Relaxed structures from a DFT study of an uncharged 180° domain wall in an SnS-type monolayer of SnS; at -2% strain along the armchair axis with the other axis held

They can include metastable forms, forms that only their symmetry keeps from distorting, and reference structures, such as a clean host or a free molecule. Many lattices were held, and may come from another functional.

A free-standing sheet (12 S and 12 Sn atoms), relaxed in r2SCAN+rVV10:
24
Lattice="4.2492 0 0 0 23.7884 0 0 0 17" pbc="T T F"
Sn 2.533 1.987 7.033
Sn 2.692 5.947 7.02
Sn 2.533 9.907 7.033
Sn 2.102 13.882 7.033
Sn 1.943 17.841 7.02
Sn 2.102 21.801 7.033
S 0.193 0 7.417
S 0.214 3.95 7.439
S 0.214 7.944 7.439
S 0.193 11.894 7.417
S 0.172 15.844 7.439
S 0.172 19.838 7.439
S 2.326 1.962 9.573
S 2.347 5.947 9.559
S 2.326 9.932 9.573
S 2.31 13.856 9.573
S 2.288 17.841 9.559
S 2.31 21.827 9.573
Sn 0.193 0 9.958
Sn 0.529 3.967 9.978
Sn 0.529 7.927 9.978
Sn 0.193 11.894 9.958
Sn 4.107 15.861 9.978
Sn 4.107 19.821 9.978

A free-standing sheet (12 S and 12 Sn atoms), relaxed in r2SCAN+rVV10:
24
Lattice="4.2492 0 0 0 23.7884 0 0 0 17" pbc="T T F"
Sn 2.506 1.982 7
Sn 2.506 5.947 7
Sn 2.506 9.912 7
Sn 2.506 13.877 7
Sn 2.506 17.841 7
Sn 2.506 21.806 7
S 0.004 0 7.459
S 0.004 3.965 7.459
S 0.004 7.929 7.459
S 0.004 11.894 7.459
S 0.004 15.859 7.459
S 0.004 19.824 7.459
S 2.129 1.982 9.541
S 2.129 5.947 9.541
S 2.129 9.912 9.541
S 2.129 13.877 9.541
S 2.129 17.841 9.541
S 2.129 21.806 9.541
Sn 0.382 0 10
Sn 0.382 3.965 10
Sn 0.382 7.929 10
Sn 0.382 11.894 10
Sn 0.382 15.859 10
Sn 0.382 19.824 10

A free-standing sheet (12 S and 12 Sn atoms), relaxed in r2SCAN+rVV10:
24
Lattice="4.2492 0 0 0 23.7884 0 0 0 17" pbc="T T F"
Sn 2.455 1.989 7.037
Sn 2.686 5.952 7.018
Sn 2.597 9.911 7.03
Sn 2.18 13.883 7.037
Sn 1.95 17.846 7.018
Sn 2.038 21.805 7.03
S 0.186 0.01 7.424
S 0.208 3.946 7.429
S 0.22 7.94 7.443
S 0.2 11.904 7.424
S 0.179 15.84 7.429
S 0.167 19.834 7.443
S 2.325 1.973 9.576
S 2.344 5.937 9.557
S 2.332 9.93 9.571
S 2.311 13.867 9.576
S 2.291 17.831 9.557
S 2.303 21.825 9.571
Sn 0.473 3.965 9.97
Sn 0.561 7.925 9.982
Sn 0.331 11.887 9.963
Sn 4.163 15.86 9.97
Sn 4.074 19.819 9.982
Sn 0.056 23.782 9.963

A free-standing sheet (20 S and 20 Sn atoms), relaxed in r2SCAN+rVV10:
40
Lattice="4.2492 0 0 0 39.6473 0 0 0 17" pbc="T T F"
Sn 2.543 1.989 7.027
Sn 2.723 5.951 7.01
Sn 2.741 9.912 7.008
Sn 2.723 13.872 7.01
Sn 2.543 17.834 7.027
Sn 2.093 21.813 7.027
Sn 1.913 25.775 7.01
Sn 1.895 29.735 7.008
Sn 1.913 33.696 7.01
Sn 2.093 37.658 7.027
S 0.193 0 7.412
S 0.218 3.949 7.441
S 0.218 15.874 7.441
S 0.193 19.824 7.412
S 0.168 23.773 7.441
S 0.168 35.698 7.441
S 0.24 7.929 7.461
S 0.24 11.895 7.461
S 0.146 27.752 7.461
S 0.146 31.719 7.461
S 2.326 1.96 9.566
S 2.358 5.939 9.551
S 2.366 9.912 9.55
S 2.358 13.885 9.551
S 2.326 17.864 9.566
S 2.309 21.783 9.566
S 2.278 25.762 9.551
S 2.269 29.735 9.55
S 2.278 33.709 9.551
S 2.309 37.688 9.566
Sn 0.193 0 9.953
Sn 0.544 3.967 9.98
Sn 0.614 7.929 10.002
Sn 0.614 11.894 10.002
Sn 0.544 15.857 9.98
Sn 0.193 19.824 9.953
Sn 4.092 23.79 9.98
Sn 4.021 27.753 10.002
Sn 4.021 31.718 10.002
Sn 4.092 35.681 9.98

A free-standing sheet (20 S and 20 Sn atoms), relaxed in r2SCAN+rVV10:
40
Lattice="4.2492 0 0 0 39.6473 0 0 0 17" pbc="T T F"
Sn 2.506 1.982 7
Sn 2.506 5.947 7
Sn 2.506 9.912 7
Sn 2.506 13.877 7
Sn 2.506 17.841 7
Sn 2.506 21.806 7
Sn 2.506 25.771 7
Sn 2.506 29.735 7
Sn 2.506 33.7 7
Sn 2.506 37.665 7
S 0.004 0 7.459
S 0.004 3.965 7.459
S 0.004 7.929 7.459
S 0.004 11.894 7.459
S 0.004 15.859 7.459
S 0.004 19.824 7.459
S 0.004 23.788 7.459
S 0.004 27.753 7.459
S 0.004 31.718 7.459
S 0.004 35.683 7.459
S 2.129 1.982 9.541
S 2.129 5.947 9.541
S 2.129 9.912 9.541
S 2.129 13.877 9.541
S 2.129 17.841 9.541
S 2.129 21.806 9.541
S 2.129 25.771 9.541
S 2.129 29.735 9.541
S 2.129 33.7 9.541
S 2.129 37.665 9.541
Sn 0.382 0 10
Sn 0.382 3.965 10
Sn 0.382 7.929 10
Sn 0.382 11.894 10
Sn 0.382 15.859 10
Sn 0.382 19.824 10
Sn 0.382 23.788 10
Sn 0.382 27.753 10
Sn 0.382 31.718 10
Sn 0.382 35.683 10

A free-standing sheet (20 S and 20 Sn atoms), relaxed in r2SCAN+rVV10:
40
Lattice="4.2492 0 0 0 39.6473 0 0 0 17" pbc="T T F"
Sn 2.459 1.989 7.035
Sn 2.705 5.952 7.008
Sn 2.74 9.914 7.001
Sn 2.733 13.877 7.008
Sn 2.609 17.838 7.029
Sn 2.176 21.812 7.035
Sn 1.931 25.776 7.008
Sn 1.895 29.738 7.001
Sn 1.902 33.7 7.008
Sn 2.026 37.662 7.029
S 0.186 0.01 7.425
S 0.21 3.944 7.43
S 0.2 19.834 7.425
S 0.177 23.768 7.43
S 0.238 7.927 7.451
S 0.241 11.896 7.457
S 0.225 15.872 7.453
S 0.148 27.751 7.451
S 0.145 31.719 7.457
S 0.161 35.696 7.453
S 2.35 5.934 9.547
S 2.366 9.91 9.543
S 2.363 13.879 9.549
S 2.286 25.758 9.547
S 2.27 29.734 9.543
S 2.273 33.703 9.549
S 2.325 1.972 9.575
S 2.334 17.862 9.57
S 2.311 21.796 9.575
S 2.301 37.686 9.57
Sn 0.484 3.968 9.971
Sn 0.609 7.929 9.992
Sn 0.616 11.892 9.999
Sn 0.58 15.854 9.992
Sn 0.334 19.817 9.965
Sn 4.151 23.791 9.971
Sn 4.027 27.753 9.992
Sn 4.02 31.716 9.999
Sn 4.055 35.678 9.992
Sn 0.052 39.641 9.965
